Relaxed structures from a DFT study of an adlayer of SiH on Ni-terminated δ-Ni2Si(100) (axes b < a < c)

They can include metastable forms and reference structures, such as a clean host or a free molecule. Learned potentials proposed many of the starting structures, and made any amorphous part.

A slab (H14Ni48Si38), relaxed in rev-vdW-DF2 with the first 32 atoms held:
100
Lattice="10.2355 0 0 -0.551 10.2207 0 0 0 25" pbc="T T F"
Ni 0.311 1.679 6
Ni 7.85 4.234 6
Ni 5.154 6.789 6
Ni 2.457 9.344 6
Ni 4.737 0.949 6.646
Ni 2.041 3.504 6.646
Ni 9.58 6.059 6.646
Ni 6.883 8.614 6.646
Si 9.008 0.055 6.872
Si 6.311 2.61 6.872
Si 3.615 5.165 6.872
Si 0.918 7.72 6.872
Si 2.542 1.332 7.232
Si -0.155 3.887 7.232
Si 7.384 6.443 7.232
Si 4.687 8.998 7.232
Ni 8.507 2.226 7.459
Ni 5.81 4.782 7.459
Ni 3.114 7.337 7.459
Ni 0.417 9.892 7.459
Ni 6.777 0.401 8.104
Ni 4.081 2.956 8.104
Ni 1.384 5.511 8.104
Ni 8.923 8.067 8.104
Ni 0.762 2.154 8.508
Ni 8.3 4.709 8.508
Ni 5.604 7.264 8.508
Ni 2.907 9.819 8.508
Ni 9.268 0.329 9.154
Ni 6.571 2.884 9.154
Ni 3.874 5.439 9.154
Ni 1.178 7.994 9.154
Si 2.277 3.753 9.175
Si 4.993 1.216 9.344
Si 9.832 6.329 9.344
Si 7.138 8.883 9.304
Si 8.769 2.494 9.702
Si 6.082 5.075 9.701
Si 3.392 7.624 9.701
Si 0.67 10.168 9.702
Ni 2.797 1.565 9.909
Ni 0.064 4.155 9.909
Ni 7.671 6.715 9.925
Ni 4.944 9.299 9.924
Ni 4.51 3.395 10.555
Ni 1.799 5.964 10.555
Ni 7.361 0.819 10.701
Ni 9.309 8.672 10.701
Ni 0.187 1.547 11.143
Ni 5.147 6.782 11.137
Ni 7.896 4.295 11.184
Ni 2.515 9.394 11.185
Ni 1.987 3.447 11.384
Si 6.362 2.603 11.561
Si 0.908 7.77 11.561
Ni 6.893 8.625 11.584
Si 3.55 5.097 11.727
Ni 4.751 1.009 11.763
Ni 9.639 6.076 11.763
Si 2.474 1.35 12.159
Si -0.133 3.82 12.16
Si 7.352 6.464 12.155
Si 4.71 8.967 12.154
Si 8.397 10.212 12.185
Ni 5.724 4.718 12.481
Ni 3.054 7.247 12.479
Ni 8.546 2.236 12.745
Ni 0.424 9.933 12.746
Ni 3.744 3.087 13.074
Ni 1.533 5.182 13.074
Ni 6.72 0.341 13.311
Ni 8.867 8.007 13.311
Si 7.622 4.12 13.528
Si 2.355 9.11 13.529
Si 4.947 6.574 13.618
Si 0.246 1.611 13.921
Si 4.872 1.466 14.152
Si -0.146 6.222 14.151
Si 1.86 3.314 14.287
Si 5.383 3.77 14.531
Si 2.127 6.855 14.531
Si 7.172 7.15 14.545
Si 5.405 8.824 14.545
H 8.313 4.92 14.568
Si 7.692 9.468 14.595
H 3.12 9.841 14.568
Si 7.193 2.084 14.665
Si 0.346 8.573 14.665
H 4.463 6.064 14.96
H 10.029 1.137 15.293
H 4.419 1.087 15.534
H 9.735 5.747 15.532
H 1.989 3.453 15.793
H 5.269 4.273 15.933
H 7.27 6.511 15.9
H 2.63 6.767 15.935
H 4.764 8.891 15.902
H 8.019 9.813 16.013
H 7.667 1.974 16.079
H 0.211 9.039 16.08

A slab (H14Ni48Si38), relaxed in rev-vdW-DF2 with the first 32 atoms held:
100
Lattice="10.2355 0 0 -0.551 10.2207 0 0 0 25" pbc="T T F"
Ni 0.311 1.679 6
Ni 7.85 4.234 6
Ni 5.154 6.789 6
Ni 2.457 9.344 6
Ni 4.737 0.949 6.646
Ni 2.041 3.504 6.646
Ni 9.58 6.059 6.646
Ni 6.883 8.614 6.646
Si 9.008 0.055 6.872
Si 6.311 2.61 6.872
Si 3.615 5.165 6.872
Si 0.918 7.72 6.872
Si 2.542 1.332 7.232
Si -0.155 3.887 7.232
Si 7.384 6.443 7.232
Si 4.687 8.998 7.232
Ni 8.507 2.226 7.459
Ni 5.81 4.782 7.459
Ni 3.114 7.337 7.459
Ni 0.417 9.892 7.459
Ni 6.777 0.401 8.104
Ni 4.081 2.956 8.104
Ni 1.384 5.511 8.104
Ni 8.923 8.067 8.104
Ni 0.762 2.154 8.508
Ni 8.3 4.709 8.508
Ni 5.604 7.264 8.508
Ni 2.907 9.819 8.508
Ni 9.268 0.329 9.154
Ni 6.571 2.884 9.154
Ni 3.874 5.439 9.154
Ni 1.178 7.994 9.154
Si 2.273 3.749 9.204
Si 7.122 8.867 9.254
Si 4.98 1.215 9.38
Si 9.833 6.316 9.381
Si 8.765 2.505 9.731
Si 6.077 5.072 9.716
Si 3.389 7.619 9.716
Si 0.682 10.165 9.73
Ni 7.639 6.71 9.898
Ni 4.94 9.266 9.899
Ni 2.798 1.576 9.974
Ni 0.076 4.156 9.974
Ni 7.212 0.825 10.553
Ni 4.556 3.439 10.577
Ni 1.842 6.011 10.577
Ni 9.324 8.526 10.555
Ni 0.35 1.718 11.113
Ni 7.952 4.382 11.121
Ni 5.235 6.875 11.123
Ni 2.598 9.453 11.124
Ni 2.086 3.55 11.422
Si 6.446 2.635 11.588
Si 0.936 7.854 11.588
Ni 7.012 8.749 11.551
Si 9.115 0.171 11.738
Si 3.657 5.208 11.747
Ni 4.723 1.103 11.823
Ni 9.736 6.05 11.822
Si 7.482 6.586 12.169
Si 4.827 9.101 12.17
Si 2.458 1.459 12.269
Si -0.023 3.807 12.269
Ni 5.888 4.781 12.453
Ni 3.11 7.412 12.453
Ni 3.825 3.254 13.122
Ni 1.697 5.269 13.123
Ni 6.882 0.621 13.161
Ni 9.138 8.179 13.162
Ni 0.773 0.239 13.367
Ni 9.092 2.057 13.372
Si 7.891 4.059 13.426
Si 2.285 9.372 13.43
Si 5.149 6.782 13.488
Si 4.959 1.591 14.121
Si -0.025 6.31 14.122
Si 8.24 10.044 14.27
Si 7.422 7.509 14.449
Si 5.754 9.092 14.449
Si 5.551 3.895 14.498
H 8.323 5.038 14.462
Si 2.244 7.026 14.498
H 3.235 9.858 14.466
Si 2.213 3.682 14.633
Si 0.604 1.979 14.839
Si 7.268 2.176 14.782
Si 0.435 8.647 14.782
H 4.741 6.352 14.879
H 4.519 1.122 15.475
H 9.766 5.846 15.476
H 7.548 6.802 15.771
H 5.042 9.18 15.771
H 8.255 10.057 15.774
H 5.47 4.495 15.866
H 2.847 6.977 15.867
H 2.621 4.114 16.028
H 7.483 1.929 16.242
H 0.179 8.853 16.241
H 0.357 1.703 16.308

A slab (H14Ni48Si38), relaxed in rev-vdW-DF2 with the first 32 atoms held:
100
Lattice="10.2355 0 0 -0.551 10.2207 0 0 0 25" pbc="T T F"
Ni 0.311 1.679 6
Ni 7.85 4.234 6
Ni 5.154 6.789 6
Ni 2.457 9.344 6
Ni 4.737 0.949 6.646
Ni 2.041 3.504 6.646
Ni 9.58 6.059 6.646
Ni 6.883 8.614 6.646
Si 9.008 0.055 6.872
Si 6.311 2.61 6.872
Si 3.615 5.165 6.872
Si 0.918 7.72 6.872
Si 2.542 1.332 7.232
Si -0.155 3.887 7.232
Si 7.384 6.443 7.232
Si 4.687 8.998 7.232
Ni 8.507 2.226 7.459
Ni 5.81 4.782 7.459
Ni 3.114 7.337 7.459
Ni 0.417 9.892 7.459
Ni 6.777 0.401 8.104
Ni 4.081 2.956 8.104
Ni 1.384 5.511 8.104
Ni 8.923 8.067 8.104
Ni 0.762 2.154 8.508
Ni 8.3 4.709 8.508
Ni 5.604 7.264 8.508
Ni 2.907 9.819 8.508
Ni 9.268 0.329 9.154
Ni 6.571 2.884 9.154
Ni 3.874 5.439 9.154
Ni 1.178 7.994 9.154
Si 7.126 8.869 9.224
Si 2.287 3.766 9.275
Si 9.829 6.332 9.345
Si 4.997 1.21 9.36
Si 8.776 2.51 9.708
Si 6.073 5.068 9.695
Si 3.385 7.609 9.687
Si 0.693 10.182 9.707
Ni 2.824 1.597 9.933
Ni 0.085 4.181 9.932
Ni 7.641 6.692 9.939
Ni 4.929 9.268 9.945
Ni 7.251 0.85 10.614
Ni 4.479 3.532 10.609
Ni 1.925 5.937 10.62
Ni 9.359 8.57 10.586
Ni 0.288 1.658 11.107
Ni 5.034 6.676 11.092
Ni 2.503 9.351 11.147
Ni 7.854 4.263 11.166
Ni 2.056 3.514 11.534
Ni 6.858 8.579 11.455
Si 6.264 2.635 11.584
Si 0.933 7.685 11.589
Ni 9.471 6.157 11.708
Ni 4.864 0.823 11.767
Si 8.965 0.004 11.872
Si 3.542 5.062 12.109
Si 2.553 1.37 12.184
Si -0.13 3.864 12.169
Si 7.259 6.51 12.219
Si 4.731 8.805 12.207
Ni 8.481 2.169 12.514
Ni 0.424 9.889 12.514
Ni 5.8 4.838 12.747
Ni 3.096 7.231 12.704
Ni 4.139 2.854 13.069
Ni 1.225 5.505 13.084
Ni 8.698 8.254 13.149
Ni 6.368 10.136 13.343
Si 7.743 4.027 13.52
Si 2.336 9.193 13.487
Si 0.265 1.626 13.636
Si 5.22 1.164 14.119
Si 4.759 6.329 14.053
Si 9.73 6.534 14.116
Si 7.509 1.792 14.546
Si 0.185 8.843 14.534
H 2.994 9.991 14.546
Si 2.579 2.429 14.564
Si 5.66 3.5 14.616
Si 0.912 3.915 14.564
H 8.521 4.719 14.575
Si 1.846 7.053 14.609
Si 5.526 8.378 14.778
Si 7.652 9.071 14.925
H 10.013 1.07 14.964
H 4.174 5.723 15.314
H 4.778 0.815 15.507
H 9.325 6.168 15.514
H 2.624 1.51 15.755
H 0.029 3.938 15.783
H 4.54 8.807 15.832
H 8.019 1.871 15.949
H 0.184 9.406 15.915
H 5.501 3.902 16.046
H 2.266 6.892 16.034
H 8.102 9.615 16.245

A slab (H14Ni48Si38), relaxed in rev-vdW-DF2 with the first 32 atoms held:
100
Lattice="10.2355 0 0 -0.551 10.2207 0 0 0 25" pbc="T T F"
Ni 0.311 1.679 6
Ni 7.85 4.234 6
Ni 5.154 6.789 6
Ni 2.457 9.344 6
Ni 4.737 0.949 6.646
Ni 2.041 3.504 6.646
Ni 9.58 6.059 6.646
Ni 6.883 8.614 6.646
Si 9.008 0.055 6.872
Si 6.311 2.61 6.872
Si 3.615 5.165 6.872
Si 0.918 7.72 6.872
Si 2.542 1.332 7.232
Si -0.155 3.887 7.232
Si 7.384 6.443 7.232
Si 4.687 8.998 7.232
Ni 8.507 2.226 7.459
Ni 5.81 4.782 7.459
Ni 3.114 7.337 7.459
Ni 0.417 9.892 7.459
Ni 6.777 0.401 8.104
Ni 4.081 2.956 8.104
Ni 1.384 5.511 8.104
Ni 8.923 8.067 8.104
Ni 0.762 2.154 8.508
Ni 8.3 4.709 8.508
Ni 5.604 7.264 8.508
Ni 2.907 9.819 8.508
Ni 9.268 0.329 9.154
Ni 6.571 2.884 9.154
Ni 3.874 5.439 9.154
Ni 1.178 7.994 9.154
Si 2.291 3.757 9.253
Si 7.123 8.877 9.254
Si 4.989 1.215 9.359
Si 9.832 6.326 9.365
Si 8.777 2.513 9.697
Si 6.082 5.067 9.697
Si 3.382 7.619 9.704
Si 0.684 10.175 9.704
Ni 0.104 4.174 9.928
Ni 7.656 6.716 9.928
Ni 2.81 1.583 9.954
Ni 4.923 9.279 9.954
Ni 7.264 0.848 10.592
Ni 4.5 3.466 10.592
Ni 1.877 5.955 10.641
Ni 9.339 8.583 10.641
Ni 0.257 1.636 11.068
Ni 7.94 4.328 11.134
Ni 5.115 6.734 11.068
Ni 2.527 9.418 11.164
Ni 2.045 3.501 11.512
Si 0.98 7.786 11.541
Ni 6.88 8.619 11.512
Si 6.341 2.642 11.555
Ni 4.776 0.99 11.767
Ni 9.664 6.148 11.811
Si 8.956 0.007 11.934
Si 3.57 5.11 11.933
Si 2.505 1.407 12.222
Si -0.1 3.855 12.174
Si 7.349 6.495 12.174
Si 4.764 8.965 12.222
Ni 8.499 2.217 12.521
Ni 5.801 4.773 12.52
Ni 3.146 7.338 12.6
Ni 0.417 9.925 12.602
Ni 6.838 0.287 13.145
Ni 3.963 3.011 13.144
Ni 1.443 5.221 13.318
Ni 8.631 8.109 13.318
Si 7.749 4.127 13.446
Si 2.319 9.197 13.527
Si 0.062 1.412 13.749
Si 4.902 6.528 13.748
Si 5.063 1.293 14.138
Si -0.308 6.425 14.176
Si 7.387 1.981 14.525
Si 5.624 3.652 14.525
H 8.457 4.874 14.511
Si 2.003 7.021 14.585
Si 0.163 8.765 14.586
H 3.009 9.923 14.624
Si 0.696 3.406 14.675
Si 6.859 7.266 14.675
Si 2.835 4.004 14.781
Si 7.34 9.434 14.78
H 9.706 0.815 15.017
H 4.338 5.904 15.016
H 4.705 0.917 15.546
H 9.542 6.018 15.569
H 9.963 3.715 15.784
H 7.218 6.316 15.784
H 7.905 1.98 15.924
H 5.597 4.17 15.924
H 2.525 7.065 15.986
H 0.177 9.288 15.986
H 3.225 4.463 16.155
H 7.775 9.848 16.155

A slab (H16Ni48Si40), relaxed in rev-vdW-DF2 with the first 32 atoms held:
104
Lattice="10.2355 0 0 -0.551 10.2207 0 0 0 25" pbc="T T F"
Ni 0.311 1.679 6
Ni 7.85 4.234 6
Ni 5.154 6.789 6
Ni 2.457 9.344 6
Ni 4.737 0.949 6.646
Ni 2.041 3.504 6.646
Ni 9.58 6.059 6.646
Ni 6.883 8.614 6.646
Si 9.008 0.055 6.872
Si 6.311 2.61 6.872
Si 3.615 5.165 6.872
Si 0.918 7.72 6.872
Si 2.542 1.332 7.232
Si -0.155 3.887 7.232
Si 7.384 6.443 7.232
Si 4.687 8.998 7.232
Ni 8.507 2.226 7.459
Ni 5.81 4.782 7.459
Ni 3.114 7.337 7.459
Ni 0.417 9.892 7.459
Ni 6.777 0.401 8.104
Ni 4.081 2.956 8.104
Ni 1.384 5.511 8.104
Ni 8.923 8.067 8.104
Ni 0.762 2.154 8.508
Ni 8.3 4.709 8.508
Ni 5.604 7.264 8.508
Ni 2.907 9.819 8.508
Ni 9.268 0.329 9.154
Ni 6.571 2.884 9.154
Ni 3.874 5.439 9.154
Ni 1.178 7.994 9.154
Si 2.289 3.766 9.253
Si 7.131 8.876 9.252
Si 4.988 1.214 9.38
Si 9.831 6.324 9.38
Si 8.778 2.52 9.72
Si 6.089 5.068 9.72
Si 3.385 7.63 9.719
Si 0.695 10.179 9.719
Ni 2.805 1.609 9.901
Ni 0.108 4.165 9.901
Ni 7.647 6.72 9.901
Ni 4.95 9.275 9.9
Ni 7.243 0.864 10.614
Ni 4.517 3.449 10.614
Ni 1.853 5.974 10.614
Ni 9.36 8.557 10.614
Ni 0.358 1.727 11.111
Ni 5.2 6.838 11.11
Ni 8.075 4.471 11.233
Ni 2.682 9.582 11.232
Si 6.47 2.779 11.494
Ni 2.112 3.579 11.541
Si 1.078 7.887 11.493
Ni 6.955 8.69 11.541
Si 9.026 0.074 11.835
Si 3.633 5.184 11.839
Ni 4.933 1.156 11.867
Ni 9.776 6.266 11.867
Si 2.622 1.473 12.167
Si -0.018 3.975 12.167
Si 7.465 6.584 12.167
Si 4.825 9.086 12.166
Ni 8.547 2.268 12.505
Ni 5.852 4.828 12.507
Ni 3.158 7.382 12.507
Ni 0.458 9.935 12.505
Ni 6.939 0.293 13.337
Ni 3.967 3.114 13.335
Ni 1.549 5.407 13.335
Ni 8.807 8.223 13.337
Si 7.82 4.2 13.485
Si 2.425 9.312 13.484
Si 0.167 1.526 13.631
Si 5.011 6.64 13.635
Si 5.243 1.483 14.243
Si -0.149 6.593 14.244
H 8.559 4.988 14.515
H 3.171 10.093 14.514
Si 2.362 2.097 14.584
Si 7.542 2.09 14.579
Si 0.618 3.751 14.584
Si 5.727 3.811 14.58
Si 2.149 7.202 14.579
Si 7.207 7.208 14.589
Si 0.333 8.922 14.579
Si 5.462 8.86 14.589
Si 2.91 4.422 14.853
Si 7.754 9.534 14.856
H 9.855 0.947 14.956
H 4.464 6.062 14.96
H 4.869 1.088 15.649
H 9.714 6.2 15.652
H 2.415 1.317 15.865
H -0.162 3.762 15.866
H 7.262 6.429 15.871
H 4.681 8.873 15.87
H 8.069 2.088 15.978
H 5.698 4.336 15.979
H 2.674 7.201 15.979
H 0.304 9.446 15.978
H 3.044 4.562 16.342
H 7.886 9.673 16.345

A slab (H16Ni48Si40), relaxed in rev-vdW-DF2 with the first 32 atoms held:
104
Lattice="10.2355 0 0 -0.551 10.2207 0 0 0 25" pbc="T T F"
Ni 0.311 1.679 6
Ni 7.85 4.234 6
Ni 5.154 6.789 6
Ni 2.457 9.344 6
Ni 4.737 0.949 6.646
Ni 2.041 3.504 6.646
Ni 9.58 6.059 6.646
Ni 6.883 8.614 6.646
Si 9.008 0.055 6.872
Si 6.311 2.61 6.872
Si 3.615 5.165 6.872
Si 0.918 7.72 6.872
Si 2.542 1.332 7.232
Si -0.155 3.887 7.232
Si 7.384 6.443 7.232
Si 4.687 8.998 7.232
Ni 8.507 2.226 7.459
Ni 5.81 4.782 7.459
Ni 3.114 7.337 7.459
Ni 0.417 9.892 7.459
Ni 6.777 0.401 8.104
Ni 4.081 2.956 8.104
Ni 1.384 5.511 8.104
Ni 8.923 8.067 8.104
Ni 0.762 2.154 8.508
Ni 8.3 4.709 8.508
Ni 5.604 7.264 8.508
Ni 2.907 9.819 8.508
Ni 9.268 0.329 9.154
Ni 6.571 2.884 9.154
Ni 3.874 5.439 9.154
Ni 1.178 7.994 9.154
Si 2.289 3.769 9.258
Si 7.129 8.872 9.254
Si 4.988 1.212 9.353
Si 9.835 6.328 9.375
Si 8.765 2.524 9.705
Si 6.065 5.072 9.711
Si 3.392 7.61 9.691
Si 0.691 10.174 9.716
Ni 2.813 1.604 9.913
Ni 0.101 4.181 9.928
Ni 7.645 6.706 9.909
Ni 4.94 9.274 9.918
Ni 7.247 0.843 10.613
Ni 4.487 3.473 10.63
Ni 1.892 5.944 10.645
Ni 9.347 8.545 10.622
Ni 0.267 1.679 11.03
Ni 2.594 9.43 11.125
Ni 7.946 4.391 11.168
Ni 5.091 6.753 11.151
Si 6.372 2.692 11.521
Ni 2.047 3.49 11.52
Si 1.003 7.799 11.534
Ni 6.913 8.616 11.526
Ni 4.831 1.027 11.795
Ni 9.737 6.133 11.848
Si 8.982 0.016 11.869
Si 3.542 5.084 12.022
Si 2.57 1.414 12.172
Si -0.075 3.868 12.175
Si 7.397 6.504 12.168
Si 4.755 8.945 12.169
Ni 8.491 2.243 12.495
Ni 0.458 9.951 12.496
Ni 5.788 4.77 12.569
Ni 3.037 7.247 12.641
Ni 6.893 0.24 13.255
Ni 3.875 3.043 13.281
Ni 8.864 8.122 13.28
Ni 1.477 5.115 13.433
Si 2.403 9.289 13.406
Si 7.775 4.148 13.475
Si 0.095 1.45 13.601
Si 4.935 6.566 13.725
Si 5.115 1.371 14.106
Si -0.121 6.456 14.221
Si 7.41 2.032 14.542
H 8.532 4.874 14.529
Si 7.223 7.18 14.544
H 3.07 10.011 14.523
Si 5.634 3.726 14.582
Si 0.367 8.81 14.555
Si 5.515 8.809 14.553
Si 0.842 3.312 14.743
Si 7.832 9.541 14.731
H 9.626 0.714 14.839
Si 2.257 7.176 14.774
H 4.536 6.067 15.123
Si 3.047 3.032 15.391
H 4.781 0.905 15.491
H 9.608 6.089 15.588
H 9.987 3.429 15.779
H 7.275 6.412 15.832
H 2.896 8.039 15.839
H 7.928 1.949 15.941
Si 2.283 5.137 15.869
H 4.863 8.939 15.893
H 0.246 9.43 15.915
H 5.678 4.229 15.989
H 7.859 9.585 16.235
H 3.441 2.229 16.599
H 1.194 5.145 16.916

A slab (H16Ni48Si40), relaxed in rev-vdW-DF2 with the first 32 atoms held:
104
Lattice="10.2355 0 0 -0.551 10.2207 0 0 0 25" pbc="T T F"
Ni 0.311 1.679 6
Ni 7.85 4.234 6
Ni 5.154 6.789 6
Ni 2.457 9.344 6
Ni 4.737 0.949 6.646
Ni 2.041 3.504 6.646
Ni 9.58 6.059 6.646
Ni 6.883 8.614 6.646
Si 9.008 0.055 6.872
Si 6.311 2.61 6.872
Si 3.615 5.165 6.872
Si 0.918 7.72 6.872
Si 2.542 1.332 7.232
Si -0.155 3.887 7.232
Si 7.384 6.443 7.232
Si 4.687 8.998 7.232
Ni 8.507 2.226 7.459
Ni 5.81 4.782 7.459
Ni 3.114 7.337 7.459
Ni 0.417 9.892 7.459
Ni 6.777 0.401 8.104
Ni 4.081 2.956 8.104
Ni 1.384 5.511 8.104
Ni 8.923 8.067 8.104
Ni 0.762 2.154 8.508
Ni 8.3 4.709 8.508
Ni 5.604 7.264 8.508
Ni 2.907 9.819 8.508
Ni 9.268 0.329 9.154
Ni 6.571 2.884 9.154
Ni 3.874 5.439 9.154
Ni 1.178 7.994 9.154
Si 7.131 8.877 9.246
Si 2.289 3.766 9.264
Si 4.982 1.214 9.378
Si 9.831 6.317 9.378
Si 8.759 2.512 9.749
Si 6.074 5.063 9.732
Si 3.381 7.615 9.732
Si 0.688 10.159 9.749
Ni 2.791 1.591 9.943
Ni 0.091 4.15 9.943
Ni 7.626 6.719 9.871
Ni 4.95 9.254 9.871
Ni 7.231 0.83 10.546
Ni 9.326 8.543 10.546
Ni 4.524 3.469 10.604
Ni 1.872 5.982 10.604
Ni 5.195 6.833 11.122
Ni 0.351 1.721 11.166
Ni 8 4.487 11.169
Ni 2.701 9.507 11.169
Si 6.504 2.681 11.528
Ni 2.07 3.535 11.514
Si 0.979 7.917 11.528
Ni 7.023 8.762 11.536
Si 9.14 0.195 11.817
Ni 4.795 1.175 11.814
Ni 9.802 6.129 11.814
Si 3.558 5.106 11.965
Si 7.499 6.609 12.137
Si 4.848 9.122 12.137
Si 2.471 1.384 12.195
Si -0.1 3.82 12.195
Ni 5.787 4.75 12.463
Ni 3.083 7.313 12.462
Ni 7.041 0.663 13.121
Ni 9.17 8.345 13.122
Si 7.788 4.054 13.392
Si 2.28 9.274 13.391
Ni 3.606 3.087 13.518
Ni 1.54 5.045 13.517
Si 5.12 6.755 13.503
Ni 0.873 0.385 13.637
Ni 9.224 2.171 13.637
Si 5.148 1.529 14.07
Si -0.099 6.501 14.07
H 8.228 5.147 14.331
H 3.348 9.771 14.331
Si 8.248 10.055 14.332
Si 7.431 7.519 14.369
Si 5.759 9.103 14.369
Si 5.524 3.886 14.538
Si 2.235 7.003 14.538
Si 2.584 1.42 14.848
Si 7.297 2.204 14.834
Si -0.07 3.935 14.849
Si 0.459 8.683 14.834
H 4.756 6.37 14.926
Si 2.273 3.75 15.252
H 4.973 0.949 15.439
Si 0.364 1.735 15.412
H 9.568 6.295 15.439
H 7.503 6.862 15.722
H 5.099 9.139 15.722
H 8.163 9.965 15.834
H 5.541 4.469 15.919
H 2.816 7.053 15.919
H 3.048 0.69 16.073
H 9.411 4.359 16.073
H 7.413 1.893 16.295
H 0.143 8.783 16.295
H 2.631 4.127 16.659
H 0.053 1.407 16.835

A slab (H17Ni48Si41), relaxed in rev-vdW-DF2 with the first 32 atoms held:
106
Lattice="10.2355 0 0 -0.551 10.2207 0 0 0 25" pbc="T T F"
Ni 0.311 1.679 6
Ni 7.85 4.234 6
Ni 5.154 6.789 6
Ni 2.457 9.344 6
Ni 4.737 0.949 6.646
Ni 2.041 3.504 6.646
Ni 9.58 6.059 6.646
Ni 6.883 8.614 6.646
Si 9.008 0.055 6.872
Si 6.311 2.61 6.872
Si 3.615 5.165 6.872
Si 0.918 7.72 6.872
Si 2.542 1.332 7.232
Si -0.155 3.887 7.232
Si 7.384 6.443 7.232
Si 4.687 8.998 7.232
Ni 8.507 2.226 7.459
Ni 5.81 4.782 7.459
Ni 3.114 7.337 7.459
Ni 0.417 9.892 7.459
Ni 6.777 0.401 8.104
Ni 4.081 2.956 8.104
Ni 1.384 5.511 8.104
Ni 8.923 8.067 8.104
Ni 0.762 2.154 8.508
Ni 8.3 4.709 8.508
Ni 5.604 7.264 8.508
Ni 2.907 9.819 8.508
Ni 9.268 0.329 9.154
Ni 6.571 2.884 9.154
Ni 3.874 5.439 9.154
Ni 1.178 7.994 9.154
Si 4.999 1.224 9.307
Si 2.305 3.783 9.261
Si 9.84 6.335 9.307
Si 7.139 8.885 9.289
Si 8.754 2.52 9.723
Si 6.045 5.088 9.678
Si 3.406 7.588 9.678
Si 0.697 10.155 9.722
Ni 2.813 1.607 9.914
Ni 0.105 4.173 9.914
Ni 7.636 6.706 9.895
Ni 4.937 9.263 9.896
Ni 7.267 0.85 10.637
Ni 9.346 8.58 10.637
Ni 4.509 3.583 10.688
Ni 1.987 5.973 10.689
Ni 0.241 1.605 11.025
Ni 7.696 4.237 11.136
Ni 2.467 9.191 11.137
Ni 4.989 6.616 11.224
Ni 2.02 3.482 11.479
Ni 4.721 0.813 11.552
Ni 9.445 6.035 11.55
Ni 6.868 8.598 11.556
Si 6.178 2.531 11.786
Si 0.846 7.583 11.787
Si 8.404 10.219 12.016
Si 7.212 6.431 12.141
Si 4.685 8.825 12.141
Si 2.497 1.342 12.163
Si -0.142 3.844 12.164
Si 3.443 4.984 12.345
Ni 8.478 2.238 12.504
Ni 0.43 9.864 12.504
Ni 5.685 4.739 12.934
Ni 3.078 7.209 12.935
Ni 4.007 2.763 13.053
Ni 1.194 5.428 13.054
Ni 6.733 0.442 13.248
Ni 8.967 8.024 13.248
Si 0.297 1.663 13.497
Si 7.805 4.182 13.462
Si 2.407 9.296 13.463
Si 4.909 6.531 14.096
H 8.559 5.012 14.441
H 3.195 10.093 14.442
Si 5.212 1.599 14.494
Si -0.032 6.569 14.497
Si 7.254 7.244 14.498
Si 5.495 8.911 14.499
Si 7.784 9.564 14.485
Si 7.527 2.133 14.635
Si 0.376 8.91 14.635
H 10.07 1.177 14.86
Si 2.682 2.487 14.897
Si 0.991 4.091 14.899
Si 5.767 3.967 15.11
Si 2.304 7.249 15.111
H 2.289 1.141 15.455
H 9.903 3.626 15.455
H 4.732 6.344 15.601
H 4.832 1.018 15.83
H 9.643 6.158 15.833
H 7.408 6.714 15.889
H 4.96 9.037 15.891
H 8.06 9.856 15.927
H 8.183 1.899 15.956
H 6.821 4.546 16.038
H 2.825 8.333 16.039
H 0.107 9.553 15.955
Si 3.886 3.743 16.535
Si 2.179 5.36 16.537
H 4.299 3.247 17.896
H 1.66 5.748 17.897
